Relaxed structures: amorphous In31Ga25Al24Sn20 oxide

A learned potential made each cell by melting and quenching, and DFT then relaxed it at 0 K.

A cell of the glass, with its volume free (Al9Ga9In12O61Sn8), relaxed in r2SCAN+rVV10:
99
Lattice="10.61 0 0 0 10.61 0 0 0 10.61" pbc="T T T"
O 1.262 8.254 0.005
O 4.516 3.906 0.179
O 3.732 7.177 0.191
O 0.527 10.461 0.194
In 5.343 5.949 0.512
Al 8.715 6.872 0.539
O 8.798 2.069 0.613
O 1.209 2.403 0.604
Al 5.737 2.804 0.826
O 1.886 4.883 0.817
O 6.927 4.169 0.947
O 9.378 5.156 1.014
O 7.026 7.081 1.031
O 3.741 10.344 0.98
Al 10.379 9.066 1.133
In 1.87 0.676 1.744
In 2.877 8.286 1.681
Ga 7.926 0.944 2.003
In 0.497 3.976 2.047
O 6.757 9.969 1.978
O 9.598 7.648 2.065
O 6.139 1.766 2.155
O 9.407 10.329 2.176
Ga 8.053 4.802 2.478
O 1.158 9.361 2.494
Sn 5.02 0.134 2.714
O 4.567 5.41 2.693
In 7.546 8.23 2.748
O 3.469 1.44 2.876
O 1.99 6.77 2.9
O 9.44 3.78 3.205
O 4.145 8.987 3.285
O 7.368 6.226 3.445
O 0.894 1.564 3.463
O 2.02 3.983 3.525
Al 2.955 5.473 3.483
O 7.004 3.761 3.682
O 8.371 1.362 3.815
In 0.443 7.717 3.889
Sn 10.07 0.361 4.082
Sn 5.479 4.783 4.385
Sn 2.612 2.3 4.506
Al 8.367 2.994 4.527
O 5.626 0.134 4.756
O 4.596 2.948 4.809
O 9.739 6.365 4.766
O 7.3 8.392 4.858
O 9.885 9.184 4.92
O 3.675 5.483 5.154
Ga 7.923 6.651 5.241
In 3.493 9.173 5.267
O 2.759 0.501 5.537
O 1.795 8.11 5.52
Ga 5.652 1.744 5.75
O 9.604 3.362 5.781
O 6.31 5.858 5.827
Al 6.445 9.542 5.865
O 7.215 2.654 5.957
Ga 10.21 5.024 5.976
O 10.122 0.892 6.11
O 1.261 5.678 6.292
O 2.243 3.001 6.374
O 5.023 8.788 6.655
O 7.591 10.498 6.773
O 8.62 5.688 6.928
Sn 9.583 9.772 6.913
Sn 2.978 4.81 7.006
Al 1.407 7.369 7.105
In 8.669 2.091 7.301
O 4.963 1.379 7.413
In 2.716 1.239 7.499
O 4.748 4.094 7.686
O 8.431 8.289 7.709
In 6.523 5.29 7.789
O 0.635 8.946 7.77
O 3 7 7.891
Ga 9.261 6.778 8.312
Ga 4.516 8.131 8.439
O 0.4 6.558 8.466
O 1.064 0.75 8.599
Al 5.205 2.636 8.691
O 7.017 3.42 8.73
O 9.018 0.426 8.783
O 3.157 9.724 8.848
O 9.785 3.152 8.907
O 2.243 4.498 8.856
O 5.63 6.68 8.991
In 7.616 9.511 9.297
Al 1.384 9.634 9.293
O 3.474 1.98 9.374
O 5.625 9.433 9.414
O 8.269 5.908 9.586
Ga 4.429 0.199 9.889
Sn 10.383 1.503 9.942
In 1.936 6.346 9.914
O 5.8 1.592 10.116
Sn 8.412 3.923 10.171
Ga 2.687 3.49 10.345
O 9.101 8.5 10.414

A cell of the glass, with its volume free (Al10Ga10In12O62Sn7), relaxed in r2SCAN+rVV10:
101
Lattice="10.7017 0 0 0 10.7017 0 0 0 10.7017" pbc="T T T"
O 4.345 4.797 0.002
Sn 9.582 9.544 0.012
O 3.83 0.351 0.367
O 9.041 5.021 0.53
Ga 8.104 6.607 0.515
Sn 1.913 0.724 0.654
In 5.78 10.366 0.879
O 6.2 3.311 0.974
O 10.68 0.109 1.124
O 0.96 5.043 1.207
O 1.621 2.641 1.282
O 8.807 8.168 1.338
Ga 5.451 4.929 1.49
O 6.59 6.395 1.501
In 2.158 6.857 1.507
Ga 7.533 2.235 1.648
O 7.752 0.221 1.778
O 0.651 8.127 2.128
Ga 10.005 4.597 2.253
O 9.104 2.949 2.402
Al 2.079 3.893 2.493
O 2.175 0.162 2.628
O 3.193 5.347 2.59
In 9.997 1.07 2.831
O 5.402 9.734 2.903
O 2.917 8.267 3.025
O 6.367 1.758 3.179
O 9.049 5.979 3.193
Sn 9.686 7.888 3.21
O 5.817 4.626 3.317
Al 1.541 9.331 3.28
O 3.324 2.86 3.368
O 0.717 4.329 3.616
In 6.986 6.386 3.712
O 5.062 7.056 3.698
Sn 7.014 10.569 3.74
O 10.467 9.749 3.787
Al 4.398 8.628 3.854
O 0.641 1.837 4.101
O 7.901 8.434 4.126
Sn 5.296 2.977 4.347
Ga 3.906 5.756 4.284
O 8.654 0.744 4.382
Sn 2.553 1.271 4.394
O 0.214 7.649 5.014
O 2.033 10.038 5.041
Al 0.582 3.316 5.125
O 4.465 1.289 5.158
O 4.324 4.385 5.473
O 4.303 8.81 5.626
O 6.628 10.258 5.689
O 6.778 3.219 5.791
O 3.064 6.613 5.753
O 6.451 6.737 5.898
Sn 10.453 9.531 5.857
O 1.94 2.405 6.046
O 9.732 3.363 6.008
In 8.437 1.815 6.109
Ga 1.269 6.552 6.105
Ga 7.179 8.529 6.178
O 0.968 4.747 6.298
O 10.237 0.656 6.555
Al 2.897 9.476 6.563
Al 4.597 7.433 6.876
O 8.919 8.598 6.913
In 5.435 0.925 7.038
In 3.107 3.759 7.061
In 6.68 4.954 7.107
Al 10.148 4.536 7.254
O 8.835 5.687 7.298
O 1.158 9.371 7.335
O 3.61 0.062 7.577
O 7.402 1.197 7.748
O 5.99 8.525 7.706
O 0.601 6.861 7.805
O 4.703 2.75 7.899
O 4.837 5.978 7.945
O 3.2 8.17 7.911
Ga 9.391 7.239 8.199
In 0.702 0.606 8.273
O 2.41 4.663 8.767
O 10.208 3.818 8.879
Al 1.416 8.117 8.91
O 7.058 4.131 8.965
O 9.623 0.252 9.269
Al 6.637 8.417 9.324
Al 7.842 0.781 9.401
Ga 3.656 5.903 9.384
O 7.807 7.101 9.438
In 3.795 9.755 9.391
O 1.693 1.795 9.563
O 10.38 8.082 9.629
In 5.443 2.975 9.78
O 1.703 9.776 9.842
O 6.042 0.93 9.879
Ga 8.609 3.808 9.873
O 7.654 9.716 9.985
In 1.201 3.765 10.177
O 2.486 7.15 10.169
O 5.255 8.649 10.39
O 8.33 2.122 10.551

A cell of the glass, with its volume free (Al9Ga9In12O61Sn8), relaxed in r2SCAN+rVV10:
99
Lattice="10.687 0 0 0 10.687 0 0 0 10.687" pbc="T T T"
O 5.399 2.235 0.35
O 2.428 5.787 0.467
O 6.069 7.524 0.661
O 7.386 10.046 0.805
In 1.215 1.955 1.057
O 2.882 0.626 1.195
O 1.01 8.726 1.232
O 10.46 5.847 1.274
O 2.952 3.318 1.419
In 4.104 7.018 1.393
O 8.625 7.536 1.429
In 7.424 1.313 1.645
Al 7.165 8.491 1.627
O 7.341 3.575 1.704
Ga 9.159 4.472 1.675
Ga 4.121 1.903 1.924
O 0.009 3.32 2.094
O 4.017 9.01 2.309
In 1.523 4.987 2.353
Sn 2.192 9.892 2.456
In 10.508 7.594 2.605
O 0.519 0.358 2.659
O 5.679 1.141 2.749
O 2.7 6.641 2.871
O 5.06 5.644 2.98
O 8.718 1.198 3.259
O 6.694 8.611 3.355
O 8.808 4.543 3.556
O 9.216 8.91 3.635
O 3.426 1.826 3.748
In 6.76 4.782 3.71
Al 9.811 10.558 3.66
O 0.234 6.111 3.909
Ga 4.942 8.709 3.87
O 1.505 8.923 4.02
In 9.793 2.836 4.121
Al 3.7 5.801 4.126
O 2.525 4.463 4.211
Sn 5.195 1.38 4.679
Al 7.964 8.117 4.677
O 0.857 2.016 4.901
O 7.144 6.495 4.912
O 6.142 3.225 4.998
O 3.944 7.49 4.974
O 4.454 10.109 4.981
Ga 2.536 2.905 5.157
O 9.633 0.06 5.464
Al 2.404 8.6 5.488
Ga 0.019 6.475 5.661
O 6.578 0.668 6.014
O 8.799 2.49 6.044
O 4.397 5.113 5.972
Ga 0.537 0.704 6.148
O 9.211 7.504 6.052
O 4.107 2.134 6.241
O 7.095 8.706 6.205
O 1.716 7.106 6.267
Al 8.276 0.824 6.36
O 1.736 10.035 6.365
O 10.152 4.973 6.572
In 5.434 9.683 6.827
O 1.88 3.395 6.909
Sn 5.432 3.612 6.924
Sn 7.421 6.804 6.949
Al 8.833 3.912 7.036
Sn 3.661 6.614 7.055
O 7.313 4.801 7.18
O 3.587 8.665 7.191
O 5.518 6.882 7.836
O 0.648 1.125 7.94
O 8.595 0.356 8.068
Ga 2.398 9.823 8.084
Ga 2.357 2.214 8.229
In 0.752 4.606 8.245
O 6.59 2.701 8.423
O 9.606 3.449 8.546
O 2.671 5.664 8.489
O 4.074 3.15 8.591
O 3.25 0.625 8.66
O 5.878 10.083 8.802
O 7.601 7.299 9.067
In 5.149 1.282 9.225
Sn 9.753 1.595 9.157
O 0.258 6.393 9.255
O 1.599 8.85 9.369
In 7.771 9.586 9.448
O 1.521 3.078 9.74
Al 5.686 6.899 9.686
Ga 2.091 7.012 9.754
O 9.617 8.785 9.911
O 3.967 7.49 9.959
O 5.522 5.106 10.1
Sn 6.923 3.649 10.342
In 3.487 4.248 10.253
Sn 9.304 6.769 10.353
O 0.103 0.567 10.541
O 8.258 1.986 10.481
Al 0.393 9.514 10.466
O 8.489 4.935 10.56

A cell of the glass, with its volume free (Al9Ga10In11O61Sn8), relaxed in r2SCAN+rVV10:
99
Lattice="10.5612 0 0 0 10.5612 0 0 0 10.5612" pbc="T T T"
O 4.915 9.414 0.074
Al 9.864 3.443 0.22
Sn 9.651 0.43 0.306
In 6.858 8.745 0.319
In 6.685 5.64 0.442
O 0.533 9.555 0.626
O 0.472 1.908 0.691
In 6.554 2.305 0.714
O 1.004 6.21 0.691
Ga 3.958 7.968 0.836
O 2.927 3.089 1.033
Ga 3.868 4.683 1.05
O 5.563 4.166 1.441
O 5.639 7.336 1.569
O 9.255 7.699 1.791
Sn 0.776 7.935 1.78
O 10.186 4.087 1.899
O 5.159 1.193 2.091
O 2.709 8.365 2.164
O 7.178 9.584 2.224
Ga 1.379 4.728 2.253
O 9.313 0.449 2.353
O 7.393 2.819 2.543
O 7.285 5.614 2.525
O 2.206 0.495 2.593
O 3.121 5.347 2.629
In 9.232 5.787 2.749
Sn 3.477 2.054 2.905
In 0.373 1.631 2.97
Ga 8.857 9.166 3.01
Al 5.953 10.548 3.072
Al 6.294 4.19 3.191
O 0.7 6.279 3.264
O 1.748 3.151 3.407
O 4.812 9.284 3.431
Al 3.092 9.69 3.394
O 0.137 9.091 3.493
In 6.151 7.51 3.642
O 4.631 3.454 3.664
Ga 7.808 2.129 4.189
Al 3.815 4.974 4.324
O 5.492 5.626 4.355
O 6.902 0.544 4.502
O 8.077 8.156 4.49
O 3.658 0.82 4.618
O 9.609 2.323 4.644
O 7.133 3.764 4.829
O 2.401 8.938 4.847
O 9.335 5.589 4.917
Al 0.703 9.252 5.131
O 2.877 6.315 5.172
Sn 0.919 6.227 5.271
Ga 9.638 3.905 5.694
O 5.749 8.171 5.703
O 0.881 0.317 5.764
O 0.911 4.338 5.845
O 4.121 4.242 6.011
Al 5.93 4.522 5.962
O 0.023 7.834 5.965
Ga 8.673 6.91 6.181
In 3.754 8.035 6.15
In 7.041 9.784 6.168
Sn 2.831 0.804 6.402
O 6.925 5.836 6.84
O 8.836 10.446 6.969
In 10.236 1.375 7.159
O 9.079 3.086 7.255
O 6.331 3.366 7.271
In 2.498 4.132 7.264
O 8.072 8.157 7.402
O 4.427 1.393 7.489
O 1.692 2.144 7.515
O 9.396 5.687 7.549
O 3.064 9.635 7.458
O 4.481 6.908 7.762
Ga 6.28 7.478 7.839
O 1.813 5.964 8.019
O 5.947 9.437 8.017
Sn 7.875 4.437 8.248
Al 9.195 9.287 8.358
Al 5.209 2.794 8.511
O 0.009 8.208 8.81
O 10.522 0.207 8.918
O 3.593 3.52 8.999
Ga 3.167 6.692 8.999
Sn 4.486 10.444 8.955
In 0.046 6.09 9.274
Ga 1.357 9.474 9.474
O 0.642 3.797 9.587
O 6.412 3.997 9.613
O 6.917 7.084 9.585
O 2.634 0.463 9.717
O 5.562 1.483 9.687
Sn 2.054 2.373 9.875
O 2.692 8.236 9.875
O 8.354 9.761 9.912
O 8.865 4.887 10.122
O 8.589 2.157 10.515
O 4.013 6.134 10.534

A cell of the glass, with its volume free (Al9Ga10In13O62Sn7), relaxed in r2SCAN+rVV10:
101
Lattice="10.7837 0 0 0 10.7837 0 0 0 10.7837" pbc="T T T"
Ga 3.835 3.939 0.104
In 5.415 1.071 0.214
O 2.617 7.085 0.169
O 6.427 9.949 0.243
O 8.524 6.676 0.287
O 8.542 1.22 0.415
O 1.971 4.059 0.441
Ga 9.867 7.915 0.489
O 3.443 1.153 0.854
O 5.468 6.245 0.89
O 9.262 9.553 0.894
O 10.151 3.387 1.029
In 8.053 3.128 1.198
Ga 1.869 8.334 1.341
O 1.497 10.136 1.273
Al 7.133 6.468 1.423
In 10.331 0.596 1.527
Al 7.61 9.634 1.579
O 6.315 2.046 1.793
O 4.219 3.944 1.944
O 0.272 7.388 1.855
O 7.186 8.031 2.235
O 7.548 4.98 2.29
In 3.921 5.93 2.419
In 0.827 3.859 2.46
O 3.26 7.957 2.475
O 0.881 1.79 2.701
In 2.564 0.614 2.765
O 8.241 10.559 3.033
Ga 5.258 2.848 3.058
O 8.589 2.465 3.221
O 10.068 5.079 3.423
Al 10.368 6.821 3.362
O 2.161 5.128 3.465
O 0.294 9.92 3.694
O 4.262 1.475 3.783
O 5.111 6.725 3.888
O 9.102 7.925 4.031
Al 4.098 8.315 3.991
Al 9.413 9.666 4.031
Sn 8.263 4.256 4.082
O 3.199 10.001 4.207
O 6.194 3.809 4.379
O 5.558 9.294 4.374
In 6.916 7.655 4.502
Ga 8.12 1.248 4.558
Al 4.818 0.09 4.829
O 0.543 7.059 4.812
Ga 1.89 5.758 5.203
O 2.951 7.589 5.208
In 1.44 9.141 5.192
O 6.46 0.966 5.323
O 8.046 5.81 5.309
O 9.049 10.633 5.492
O 8.851 2.915 5.678
O 1.392 2.439 5.998
In 5.348 4.763 6.024
O 0.178 5.13 6.318
O 3.247 5.091 6.335
Sn 9.657 6.699 6.272
O 5.643 6.925 6.395
O 7.964 8.067 6.493
O 4.414 0.075 6.588
Sn 10.544 3.207 6.69
O 10.496 8.472 6.766
O 4.934 2.878 7.049
In 3.733 7.297 7.083
Ga 8.853 9.63 7.061
O 2.127 9.701 7.053
Sn 5.977 1.133 7.303
In 2.895 2.896 7.369
Ga 7.002 6.845 7.73
O 6.279 5.09 7.915
O 1.88 7.117 8.01
O 8.803 6.195 8.095
O 7.344 10.305 8.056
Al 3.47 10.407 8.129
O 7.28 2.145 8.393
Sn 0.853 8.976 8.441
O 10.015 10.283 8.415
O 9.946 2.714 8.522
O 4.483 8.711 8.508
O 1.567 3.98 8.569
O 2.757 1.248 8.667
O 5.125 0.231 9.048
Ga 6.507 3.709 9.03
In 8.883 1.003 9.219
Al 6.165 9.491 9.215
O 6.629 7.752 9.319
O 3.754 5.317 9.517
Sn 1.724 5.868 9.556
O 2.39 9.69 9.564
Al 8.954 5.585 9.74
O 0.177 7.781 9.851
O 10.642 5.221 9.959
O 5.166 2.986 10.082
Sn 0.401 3.228 10.09
In 4.628 7.172 10.083
O 7.867 4.264 10.163
Ga 2.196 0.53 10.402
O 0.5 1.259 10.462

A cell of the glass, with its volume free (Al9Ga10In11O61Sn8), relaxed in r2SCAN+rVV10:
99
Lattice="10.7422 0 0 0 10.7422 0 0 0 10.7422" pbc="T T T"
O 6.111 1.311 0.03
Ga 4.945 3.822 0.12
O 7.273 7.504 0.12
Al 10.329 3.229 0.229
O 9.621 4.92 0.297
Al 2.786 6.63 0.506
Al 2.091 1.807 0.553
O 3.831 2.342 0.576
O 9.924 7.689 0.64
O 1.869 8.233 0.661
O 4.048 5.308 0.755
O 9.36 2.027 1.116
In 7.674 5.464 1.051
O 5.194 9.563 1.093
O 8.222 10.088 1.221
Sn 4.739 0.704 1.512
O 1.062 2.943 1.608
Ga 0.407 8.565 1.657
O 2.739 0.466 1.807
O 5.789 3.802 2.024
In 6.847 8.579 2.035
O 0.335 10.29 2.287
O 6.345 6.48 2.37
O 2.786 6.556 2.37
Sn 9.37 0.63 2.516
Sn 4.589 5.568 2.688
O 7.605 1.596 3.043
O 8.195 4.612 3.06
Al 7.034 3.266 3.165
O 8.436 7.744 3.202
O 0.467 7.757 3.292
Al 1.121 2.989 3.367
O 5.069 1.108 3.452
Sn 1.955 0.04 3.628
O 10.704 1.665 3.741
Al 2.124 7.465 3.687
O 3.05 9.025 3.736
O 3.582 4.279 3.788
O 6.082 9.377 3.875
O 2.455 1.959 4.007
Ga 7.935 6.192 4.042
Ga 6.849 0.279 4.198
O 8.829 10.46 4.249
Ga 4.31 2.639 4.273
O 4.601 6.857 4.333
O 0.819 4.293 4.498
Al 4.644 8.631 4.458
O 6.185 3.187 4.732
In 9.748 8.533 4.665
O 0.786 9.87 5.153
O 9.442 6.399 5.443
O 1.984 7.162 5.44
O 6.872 6.243 5.538
In 2.522 5.016 5.563
O 3.196 0.012 5.7
In 10.313 1.071 5.678
O 9.018 2.785 5.874
O 6.877 0.645 6.003
O 3.679 2.952 6.055
In 10.178 4.515 6.118
Ga 7.224 2.497 6.153
Al 5.275 6.712 6.214
O 4.443 8.397 6.23
Sn 2.419 8.975 6.326
O 8.37 8.705 6.36
Al 2.961 1.445 6.687
O 4.208 5.422 6.718
O 1.247 1.611 7.004
Sn 8.187 6.857 7.127
O 1.207 4.765 7.21
O 9.663 0.17 7.345
Ga 7.937 10.297 7.299
O 6.502 3.466 7.548
Ga 4.692 3.774 7.473
O 8.806 5.038 7.745
O 6.268 6.903 7.811
O 4.086 1.656 8.049
O 1.641 9.306 8.082
O 7.299 1.115 8.387
In 0.534 0.508 8.664
Ga 7.829 3.911 8.836
O 9.456 7.349 8.85
O 7.319 9.381 8.899
O 4.601 9.707 8.898
Sn 5.473 0.676 8.955
In 2 4.265 9.001
O 4.033 4.077 9.155
O 9.151 2.826 9.49
In 5.682 7.954 9.482
In 2.788 9.287 9.893
O 1.017 2.724 9.953
O 3.782 7.419 9.977
O 9.856 10.468 9.998
O 2.028 0.444 10.108
Ga 10.423 6.351 10.153
Sn 8.764 8.804 10.178
In 8.242 1.107 10.328
O 6.704 4.388 10.257
O 1.443 5.832 10.256
